Relaxed structures from a DFT study of the hcp Ru(0001) / CsCl-type RhAl(110) junction

They can include metastable forms and reference structures, such as a clean host or a free molecule. Learned potentials proposed many of the starting structures, and made any amorphous part.

The stack (40 Al, 40 Rh and 75 Ru atoms), relaxed in r2SCAN under constraints:
155
Lattice="7.2253 0 0 2.4936 13.5174 0 0 0 33" pbc="T T F"
Ru 4.125 0.599 6.5
Ru 6.7 1.5 6.5
Ru 2.05 2.401 6.5
Ru 4.624 3.303 6.5
Ru 7.199 4.204 6.5
Ru 2.548 5.105 6.5
Ru 5.123 6.006 6.5
Ru 7.698 6.907 6.5
Ru 3.047 7.808 6.5
Ru 5.622 8.71 6.5
Ru 8.196 9.611 6.5
Ru 3.546 10.512 6.5
Ru 6.12 11.413 6.5
Ru 8.695 12.314 6.5
Ru 4.044 13.215 6.5
Ru 7.225 0.002 8.615
Ru 2.574 0.903 8.615
Ru 5.149 1.804 8.615
Ru 7.723 2.705 8.615
Ru 3.073 3.606 8.615
Ru 5.647 4.507 8.615
Ru 8.222 5.409 8.615
Ru 3.572 6.31 8.615
Ru 6.146 7.211 8.615
Ru 8.721 8.112 8.615
Ru 4.07 9.013 8.615
Ru 6.645 9.914 8.615
Ru 9.22 10.816 8.615
Ru 4.569 11.717 8.615
Ru 7.144 12.618 8.615
Ru 4.115 0.59 10.72
Ru 6.701 1.498 10.72
Ru 2.048 2.4 10.724
Ru 4.633 3.306 10.73
Ru 7.207 4.21 10.735
Ru 2.56 5.11 10.741
Ru 5.132 6.016 10.746
Ru 3.05 7.815 10.748
Ru 8.192 9.61 10.741
Ru 3.538 10.5 10.74
Ru 6.112 11.406 10.732
Ru 8.683 12.301 10.727
Ru 4.038 13.207 10.722
Ru 7.707 6.909 10.751
Ru 5.622 8.703 10.752
Ru 2.547 0.883 12.831
Ru 5.153 1.79 12.811
Ru 0.498 2.699 12.833
Ru 3.099 3.599 12.833
Ru 5.674 4.515 12.847
Ru 4.552 11.716 12.847
Ru 7.109 12.6 12.848
Ru 9.706 13.511 12.818
Ru 1.033 5.409 12.871
Ru 3.6 6.322 12.862
Ru 6.177 7.206 12.896
Ru 1.509 8.127 12.874
Ru 4.078 9.005 12.899
Ru 6.64 9.922 12.869
Ru 9.2 10.805 12.876
Ru 4.083 0.659 14.872
Ru 6.675 1.49 14.873
Ru 2.053 2.436 14.873
Ru 4.657 3.262 14.875
Ru 7.256 4.207 14.91
Ru 2.622 5.046 14.935
Ru 5.196 5.982 14.931
Ru 3.1 7.795 14.929
Ru 8.188 9.642 14.926
Ru 6.077 11.444 14.921
Ru 8.651 12.382 14.909
Ru 3.986 13.232 14.903
Ru 7.77 6.878 15.018
Ru 5.64 8.716 15.028
Ru 3.523 10.555 14.969
Al 1.988 1.053 17.122
Al 6.775 2.778 17.137
Al 4.348 4.484 17.14
Al 9.249 11.165 17.119
Al 6.886 12.856 17.102
Rh 6.806 0.186 17.244
Al 1.949 6.155 17.172
Al 6.778 7.827 17.197
Al 4.391 9.497 17.17
Rh 4.377 1.92 17.251
Rh 1.941 3.643 17.264
Rh 6.757 5.348 17.276
Rh 4.369 7.02 17.274
Rh 1.967 8.649 17.262
Rh 6.817 10.302 17.261
Rh 4.459 11.988 17.252
Rh 3.166 0.21 19.332
Al 5.579 1.059 19.289
Rh 0.759 1.906 19.336
Al 3.164 2.753 19.297
Rh 5.572 3.604 19.348
Al 7.976 4.444 19.325
Al 5.574 6.134 19.349
Al 8.019 9.511 19.346
Al 5.638 11.198 19.331
Rh 8.052 12.036 19.339
Al 3.251 12.885 19.307
Rh 3.169 5.297 19.365
Rh 7.996 6.982 19.389
Al 3.18 7.823 19.354
Rh 5.599 8.665 19.393
Rh 3.209 10.347 19.363
Al 1.955 1.058 21.449
Rh 6.765 0.214 21.453
Rh 4.367 1.902 21.453
Al 6.778 2.745 21.453
Rh 1.966 3.59 21.46
Al 4.377 4.434 21.463
Rh 6.79 5.28 21.472
Al 1.978 6.125 21.475
Rh 4.39 6.971 21.48
Al 6.805 7.818 21.481
Rh 1.994 8.666 21.479
Al 4.407 9.511 21.476
Rh 6.825 10.357 21.473
Al 9.239 11.201 21.464
Rh 4.43 12.044 21.461
Al 6.847 12.889 21.454
Rh 3.149 0.211 23.585
Al 5.563 1.056 23.585
Rh 0.751 1.901 23.585
Al 3.165 2.746 23.585
Rh 5.579 3.59 23.585
Al 7.992 4.435 23.585
Rh 3.181 5.28 23.585
Al 5.595 6.125 23.585
Rh 8.008 6.97 23.585
Al 3.197 7.815 23.585
Rh 5.611 8.659 23.585
Al 8.024 9.504 23.585
Rh 3.213 10.349 23.585
Al 5.627 11.194 23.585
Rh 8.04 12.039 23.585
Al 3.229 12.884 23.585
Rh 6.762 0.211 25.711
Al 1.95 1.056 25.711
Rh 4.364 1.901 25.711
Al 6.778 2.746 25.711
Rh 1.966 3.59 25.711
Al 4.38 4.435 25.711
Rh 6.794 5.28 25.711
Al 1.982 6.125 25.711
Rh 4.396 6.97 25.711
Al 6.81 7.815 25.711
Rh 1.998 8.659 25.711
Al 4.412 9.504 25.711
Rh 6.826 10.349 25.711
Al 9.239 11.194 25.711
Rh 4.428 12.039 25.711
Al 6.842 12.884 25.711

One of the parted halves (75 Ru atoms), relaxed in r2SCAN with the first 30 atoms held:
75
Lattice="7.2253 0 0 2.4936 13.5174 0 0 0 33" pbc="T T F"
Ru 4.125 0.599 6.5
Ru 6.7 1.5 6.5
Ru 2.05 2.401 6.5
Ru 4.624 3.303 6.5
Ru 7.199 4.204 6.5
Ru 2.548 5.105 6.5
Ru 5.123 6.006 6.5
Ru 7.698 6.907 6.5
Ru 3.047 7.808 6.5
Ru 5.622 8.71 6.5
Ru 8.196 9.611 6.5
Ru 3.546 10.512 6.5
Ru 6.12 11.413 6.5
Ru 8.695 12.314 6.5
Ru 4.044 13.215 6.5
Ru 7.225 0.002 8.615
Ru 2.574 0.903 8.615
Ru 5.149 1.804 8.615
Ru 7.723 2.705 8.615
Ru 3.073 3.606 8.615
Ru 5.647 4.507 8.615
Ru 8.222 5.409 8.615
Ru 3.572 6.31 8.615
Ru 6.146 7.211 8.615
Ru 8.721 8.112 8.615
Ru 4.07 9.013 8.615
Ru 6.645 9.914 8.615
Ru 9.22 10.816 8.615
Ru 4.569 11.717 8.615
Ru 7.144 12.618 8.615
Ru 4.127 0.598 10.732
Ru 6.702 1.499 10.731
Ru 2.051 2.401 10.731
Ru 4.626 3.302 10.731
Ru 7.201 4.203 10.731
Ru 2.55 5.104 10.731
Ru 5.125 6.005 10.731
Ru 7.7 6.906 10.731
Ru 3.048 7.808 10.731
Ru 5.623 8.709 10.731
Ru 8.198 9.61 10.732
Ru 3.548 10.511 10.731
Ru 6.122 11.412 10.731
Ru 8.697 12.313 10.731
Ru 4.046 13.214 10.731
Ru 0 0.001 12.866
Ru 2.574 0.902 12.865
Ru 5.149 1.804 12.864
Ru 0.499 2.704 12.864
Ru 3.074 3.606 12.866
Ru 5.648 4.507 12.865
Ru 0.997 5.408 12.865
Ru 3.572 6.309 12.864
Ru 6.147 7.21 12.864
Ru 1.496 8.111 12.865
Ru 4.071 9.013 12.865
Ru 6.645 9.914 12.865
Ru 1.995 10.815 12.864
Ru 4.57 11.716 12.864
Ru 7.144 12.617 12.865
Ru 4.129 0.597 14.893
Ru 6.701 1.499 14.893
Ru 2.05 2.398 14.893
Ru 4.627 3.298 14.893
Ru 7.202 4.2 14.893
Ru 2.551 5.103 14.893
Ru 5.125 6.003 14.893
Ru 7.698 6.904 14.893
Ru 3.049 7.804 14.893
Ru 5.624 8.706 14.893
Ru 8.2 9.608 14.893
Ru 3.548 10.51 14.893
Ru 6.121 11.41 14.893
Ru 8.696 12.31 14.893
Ru 4.048 13.211 14.893

One of the parted halves (40 Al and 40 Rh atoms), relaxed in r2SCAN with the first 32 atoms held:
80
Lattice="7.2253 0 0 2.4936 13.5174 0 0 0 33" pbc="T T F"
Rh 3.149 0.211 23.585
Al 5.563 1.056 23.585
Rh 0.751 1.901 23.585
Al 3.165 2.746 23.585
Rh 5.579 3.59 23.585
Al 7.992 4.435 23.585
Rh 3.181 5.28 23.585
Al 5.595 6.125 23.585
Rh 8.008 6.97 23.585
Al 3.197 7.815 23.585
Rh 5.611 8.659 23.585
Al 8.024 9.504 23.585
Rh 3.213 10.349 23.585
Al 5.627 11.194 23.585
Rh 8.04 12.039 23.585
Al 3.229 12.884 23.585
Rh 6.762 0.211 25.711
Al 1.95 1.056 25.711
Rh 4.364 1.901 25.711
Al 6.778 2.746 25.711
Rh 1.966 3.59 25.711
Al 4.38 4.435 25.711
Rh 6.794 5.28 25.711
Al 1.982 6.125 25.711
Rh 4.396 6.97 25.711
Al 6.81 7.815 25.711
Rh 1.998 8.659 25.711
Al 4.412 9.504 25.711
Rh 6.826 10.349 25.711
Al 9.239 11.194 25.711
Rh 4.428 12.039 25.711
Al 6.842 12.884 25.711
Al 1.95 1.057 17.117
Al 6.778 2.746 17.117
Al 4.38 4.436 17.117
Al 1.983 6.126 17.117
Al 6.81 7.815 17.117
Al 4.413 9.505 17.117
Al 9.24 11.194 17.117
Al 6.842 12.884 17.117
Rh 6.762 0.212 17.31
Rh 4.364 1.901 17.31
Rh 1.966 3.591 17.31
Rh 6.794 5.281 17.31
Rh 4.397 6.97 17.31
Rh 1.999 8.66 17.31
Rh 6.826 10.35 17.31
Rh 4.428 12.039 17.31
Al 5.563 1.056 19.314
Al 3.165 2.746 19.314
Al 7.993 4.436 19.314
Al 5.595 6.126 19.314
Al 3.198 7.815 19.314
Al 8.025 9.505 19.314
Al 5.627 11.194 19.314
Al 3.229 12.884 19.314
Rh 3.149 0.212 19.38
Rh 0.751 1.901 19.379
Rh 5.579 3.591 19.379
Rh 3.181 5.28 19.38
Rh 8.009 6.97 19.379
Rh 5.611 8.66 19.38
Rh 3.214 10.35 19.38
Rh 8.041 12.039 19.38
Rh 6.762 0.211 21.472
Al 1.95 1.056 21.46
Rh 4.364 1.901 21.472
Al 6.778 2.746 21.46
Rh 1.966 3.591 21.472
Al 4.38 4.435 21.46
Rh 6.794 5.28 21.472
Al 1.982 6.125 21.46
Rh 4.396 6.97 21.472
Al 6.81 7.815 21.46
Rh 1.998 8.66 21.472
Al 4.412 9.504 21.46
Rh 6.826 10.349 21.472
Al 9.24 11.194 21.46
Rh 4.428 12.039 21.472
Al 6.842 12.884 21.46
